Relaxed structures: R-3m BaGeF6(11-20) on Pnma GeSe(100)

3 cells of BaGeF6(11-20) on 5 of GeSe(100), with [2-201] along [02-1]; the film is strained by +1.4% and −4.0% in the plane and +1.0% along its normal. The learned potential PET-MAD placed the film on the substrate, for up to three pairs of terminations. DFT then relaxed up to 6 Å on each side of the interface, with the rest of the substrate held and the rest of the film rigid, and the same atoms of each slab alone.

The interface (15 Ba, 90 F, 65 Ge and 50 Se atoms), relaxed in r2SCAN+rVV10:
220
Lattice="-7.5709 4.5711 0 -3.7854 -9.1422 0 0 0 60.48" pbc="T T F"
Ge -4.737 -6.323 7.883
Ge -8.523 -1.752 7.883
Ge -4.737 -1.752 7.883
Ge -0.952 -1.752 7.883
Ge -4.738 2.819 7.883
Se -10.413 -4.606 8.095
Se -6.628 -4.606 8.095
Se -2.842 -4.606 8.095
Se -6.628 -0.035 8.095
Se -2.842 -0.035 8.095
Se -4.734 -6.88 10.356
Se -8.519 -2.309 10.356
Se -4.734 -2.309 10.356
Se -8.519 2.262 10.356
Se -4.734 2.262 10.356
Ge -10.412 -4.019 10.572
Ge -6.627 -4.019 10.572
Ge -2.841 -4.019 10.572
Ge -6.627 0.552 10.572
Ge -2.841 0.552 10.572
Ge -8.517 -5.103 13.399
Ge -4.732 -5.103 13.399
Ge -8.517 -0.531 13.399
Ge -4.732 -0.531 13.399
Ge -0.946 -0.531 13.399
Se -6.624 -6.805 13.667
Se -2.839 -6.805 13.667
Se -6.624 -2.234 13.667
Se -2.839 -2.234 13.667
Se -6.625 2.337 13.667
Se -8.517 -4.519 15.896
Se -4.732 -4.519 15.896
Se -8.517 0.052 15.896
Se -4.732 0.052 15.896
Se -0.946 0.052 15.896
Ge -6.625 -7.388 16.163
Ge -10.41 -2.817 16.163
Ge -6.624 -2.817 16.163
Ge -2.839 -2.817 16.163
Ge -6.624 1.754 16.163
Ge -4.732 -6.325 18.851
Ge -8.517 -1.754 18.851
Ge -4.732 -1.754 18.851
Ge -0.946 -1.754 18.851
Ge -4.732 2.817 18.851
Se -10.41 -4.623 19.119
Se -6.624 -4.623 19.119
Se -2.839 -4.623 19.119
Se -6.625 -0.052 19.119
Se -2.839 -0.052 19.119
Se -4.732 -6.908 21.348
Se -8.517 -2.337 21.348
Se -4.732 -2.337 21.348
Se -8.517 2.234 21.348
Se -4.732 2.234 21.348
Ge -10.41 -4.04 21.616
Ge -6.624 -4.04 21.616
Ge -2.839 -4.04 21.616
Ge -6.625 0.531 21.616
Ge -2.839 0.531 21.616
Ge -8.517 -5.103 24.304
Ge -4.732 -5.103 24.304
Ge -8.517 -0.531 24.304
Ge -4.732 -0.531 24.304
Ge -0.946 -0.531 24.304
Se -6.624 -6.805 24.571
Se -2.839 -6.805 24.571
Se -6.624 -2.234 24.571
Se -2.839 -2.234 24.571
Se -6.625 2.337 24.571
Se -8.517 -4.519 26.8
Se -4.732 -4.519 26.8
Se -8.517 0.052 26.8
Se -4.732 0.052 26.8
Se -0.946 0.052 26.8
Ge -6.625 -7.388 27.068
Ge -10.41 -2.817 27.068
Ge -6.624 -2.817 27.068
Ge -2.839 -2.817 27.068
Ge -6.624 1.754 27.068
Ge -4.736 -6.366 29.792
Ge -4.745 -1.807 29.813
Ge -4.733 2.78 29.808
Ge -8.501 -1.798 29.866
Ge -0.949 -1.806 29.884
Se -10.418 -4.656 29.995
Se -2.833 -4.665 29.987
Se -2.848 -0.1 30.048
Se -6.626 -4.65 30.062
Se -6.623 -0.077 30.07
Se -4.734 -6.974 32.27
Se -4.712 -2.41 32.281
Se -4.734 2.203 32.292
Se -8.513 -2.405 32.366
Se -8.533 2.157 32.395
Ge -2.858 -4.167 32.472
Ge -10.421 -4.14 32.49
Ge -6.596 -4.098 32.534
Ge -2.851 0.484 32.502
Ge -6.599 0.476 32.561
F -4.73 1.082 35.239
F -6.748 3.157 35.248
F -4.245 -5.953 35.25
F -9.784 -3.466 35.256
F -3.494 -3.442 35.266
F -5.516 -1.419 35.261
F -9.651 -0.538 36.439
Ge -5.12 -0.162 36.449
F -0.587 0.245 36.443
F -8.382 -5.126 36.45
Ge -10.162 -4.733 36.451
Ge -3.862 -4.714 36.458
F -5.642 -4.315 36.484
F -3.341 -0.562 36.462
F -6.898 0.256 36.457
Ba -6.378 -7.008 36.573
Ba -7.65 -2.43 36.575
Ba -1.333 -2.432 36.561
F -4.805 1.062 37.748
F -4.158 -5.943 37.756
F -9.857 -3.517 37.757
F -3.539 -3.511 37.769
F -5.433 -1.367 37.763
F -6.692 3.192 37.752
F -5.468 -8.054 38.931
F -7.307 -5.98 38.926
F -6.737 -3.48 38.934
F -8.571 -1.409 38.928
F -2.255 -1.411 38.928
F -7.997 1.088 38.932
Ba -3.231 -7.021 40.166
F -5.25 -5.08 40.174
Ge -7.018 -4.735 40.189
F -8.786 -4.392 40.182
F -2.477 -4.39 40.183
Ba -4.494 -2.449 40.164
F -6.514 -0.511 40.172
Ge -8.281 -0.163 40.189
Ge -1.969 -0.164 40.188
F -3.737 0.182 40.175
Ba -5.755 2.119 40.162
F -7.773 4.061 40.175
F -7.292 -5.979 41.446
F -8.553 -1.408 41.446
F -2.244 -1.408 41.446
F -5.475 -8.069 41.451
F -6.737 -3.498 41.451
F -7.999 1.073 41.451
F -4.138 -5.974 42.584
F -9.897 -3.494 42.587
F -3.588 -3.494 42.587
F -5.4 -1.403 42.584
F -4.85 1.077 42.587
F -6.662 3.168 42.584
F -8.398 -5.091 43.849
F -9.66 -0.519 43.849
F -3.351 -0.519 43.849
Ba -6.389 -7.02 43.851
Ge -10.171 -4.735 43.852
Ge -3.862 -4.735 43.852
F -5.637 -4.38 43.854
Ba -7.65 -2.449 43.851
Ba -1.341 -2.449 43.851
Ge -5.124 -0.164 43.852
F -6.899 0.191 43.854
F -0.59 0.191 43.854
F -4.137 -5.979 45.117
F -9.892 -3.498 45.121
F -3.583 -3.498 45.121
F -5.399 -1.408 45.117
F -4.844 1.073 45.121
F -6.661 3.163 45.117
F -5.48 -8.065 46.258
F -7.292 -5.974 46.255
F -6.742 -3.494 46.258
F -8.554 -1.403 46.255
F -2.245 -1.403 46.255
F -8.004 1.077 46.258
F -5.242 -5.077 47.521
Ge -7.011 -4.737 47.513
F -8.78 -4.394 47.535
F -2.471 -4.393 47.535
F -6.504 -0.506 47.521
Ge -8.273 -0.166 47.513
Ge -1.964 -0.166 47.513
F -3.733 0.178 47.535
F -7.766 4.065 47.521
Ba -3.232 -7.018 47.57
Ba -4.494 -2.447 47.57
Ba -5.756 2.125 47.57
F -5.452 -8.067 48.779
F -7.297 -5.988 48.771
F -6.714 -3.496 48.779
F -8.559 -1.417 48.771
F -2.25 -1.417 48.771
F -7.975 1.075 48.779
F -4.18 -5.936 49.995
F -9.866 -3.509 50.01
F -3.556 -3.509 50.01
F -5.442 -1.365 49.995
F -4.818 1.062 50.01
F -6.704 3.206 49.995
Ba -6.386 -7.016 51.14
Ba -7.648 -2.445 51.14
Ba -1.339 -2.445 51.14
F -8.393 -5.148 51.277
Ge -10.169 -4.732 51.32
Ge -3.86 -4.732 51.32
F -5.637 -4.316 51.297
F -9.654 -0.577 51.277
F -3.345 -0.577 51.277
Ge -5.122 -0.161 51.32
F -6.899 0.255 51.297
F -0.59 0.255 51.297
F -4.256 -5.989 52.504
F -9.755 -3.494 52.519
F -3.445 -3.494 52.519
F -5.518 -1.418 52.504
F -4.707 1.077 52.519
F -6.78 3.153 52.504

The strained slab of R-3m BaGeF6(11-20) alone (15 Ba, 90 F and 15 Ge atoms), relaxed in r2SCAN+rVV10:
120
Lattice="-7.5709 4.5711 0 -3.7854 -9.1422 0 0 0 30.72" pbc="T T F"
F -4.264 -6.022 6.723
F -9.765 -3.521 6.722
F -3.456 -3.521 6.722
F -5.526 -1.451 6.724
F -4.718 1.05 6.722
F -6.787 3.12 6.724
F -8.392 -5.185 7.944
Ge -10.17 -4.77 7.912
Ge -3.861 -4.77 7.912
F -5.639 -4.356 7.942
F -9.654 -0.613 7.945
F -3.345 -0.613 7.945
Ge -5.123 -0.199 7.912
F -6.901 0.215 7.942
F -0.592 0.215 7.942
Ba -6.385 -7.056 8.09
Ba -7.647 -2.485 8.09
Ba -1.338 -2.485 8.09
F -4.169 -5.983 9.23
F -9.864 -3.556 9.229
F -3.555 -3.556 9.228
F -5.431 -1.413 9.23
F -4.816 1.016 9.229
F -6.693 3.159 9.23
F -5.466 -8.095 10.436
F -7.306 -6.017 10.433
F -6.728 -3.524 10.436
F -8.568 -1.445 10.433
F -2.258 -1.446 10.434
F -7.989 1.046 10.436
Ba -3.231 -7.057 11.65
Ba -4.493 -2.486 11.65
Ba -5.755 2.085 11.65
F -5.247 -5.118 11.682
Ge -7.016 -4.772 11.698
F -8.784 -4.426 11.685
F -2.475 -4.426 11.685
F -6.509 -0.547 11.681
Ge -8.278 -0.201 11.698
Ge -1.968 -0.201 11.698
F -3.737 0.145 11.685
F -7.771 4.024 11.681
F -5.476 -8.106 12.956
F -7.292 -6.015 12.952
F -6.738 -3.535 12.956
F -8.554 -1.444 12.952
F -2.245 -1.444 12.952
F -8 1.037 12.956
F -4.139 -6.011 14.09
F -9.898 -3.53 14.093
F -3.589 -3.53 14.093
F -5.401 -1.439 14.09
F -4.85 1.041 14.093
F -6.662 3.132 14.09
Ba -6.389 -7.056 15.356
F -8.399 -5.127 15.355
Ge -10.172 -4.772 15.358
Ge -3.863 -4.772 15.358
F -5.638 -4.416 15.36
Ba -7.651 -2.485 15.356
Ba -1.342 -2.485 15.356
F -9.66 -0.556 15.355
F -3.351 -0.556 15.355
Ge -5.125 -0.201 15.358
F -6.9 0.155 15.36
F -0.591 0.155 15.36
F -4.138 -6.015 16.623
F -9.892 -3.535 16.627
F -3.583 -3.535 16.627
F -5.4 -1.444 16.623
F -4.845 1.037 16.627
F -6.662 3.127 16.623
F -5.481 -8.101 17.764
F -7.293 -6.011 17.76
F -6.743 -3.53 17.764
F -8.555 -1.439 17.76
F -2.246 -1.439 17.76
F -8.005 1.041 17.764
F -5.243 -5.113 19.026
Ge -7.012 -4.773 19.019
F -8.781 -4.43 19.041
F -2.472 -4.43 19.041
F -6.505 -0.542 19.026
Ge -8.274 -0.202 19.019
Ge -1.965 -0.202 19.019
F -3.734 0.141 19.041
F -7.766 4.029 19.026
Ba -3.233 -7.054 19.076
Ba -4.495 -2.483 19.076
Ba -5.757 2.088 19.076
F -5.453 -8.104 20.285
F -7.298 -6.025 20.276
F -6.714 -3.533 20.285
F -8.56 -1.454 20.276
F -2.251 -1.454 20.276
F -7.976 1.038 20.285
F -4.181 -5.972 21.501
F -9.866 -3.546 21.516
F -3.557 -3.546 21.516
F -5.443 -1.401 21.501
F -4.819 1.025 21.516
F -6.704 3.17 21.501
Ba -6.387 -7.053 22.646
Ba -7.649 -2.482 22.646
Ba -1.34 -2.481 22.646
F -8.393 -5.185 22.783
Ge -10.17 -4.768 22.826
Ge -3.861 -4.768 22.826
F -5.638 -4.353 22.803
F -9.655 -0.613 22.783
F -3.346 -0.614 22.783
Ge -5.123 -0.197 22.826
F -6.9 0.218 22.803
F -0.591 0.218 22.803
F -4.257 -6.026 24.01
F -9.755 -3.53 24.025
F -3.446 -3.53 24.025
F -5.519 -1.455 24.01
F -4.708 1.041 24.025
F -6.781 3.116 24.01
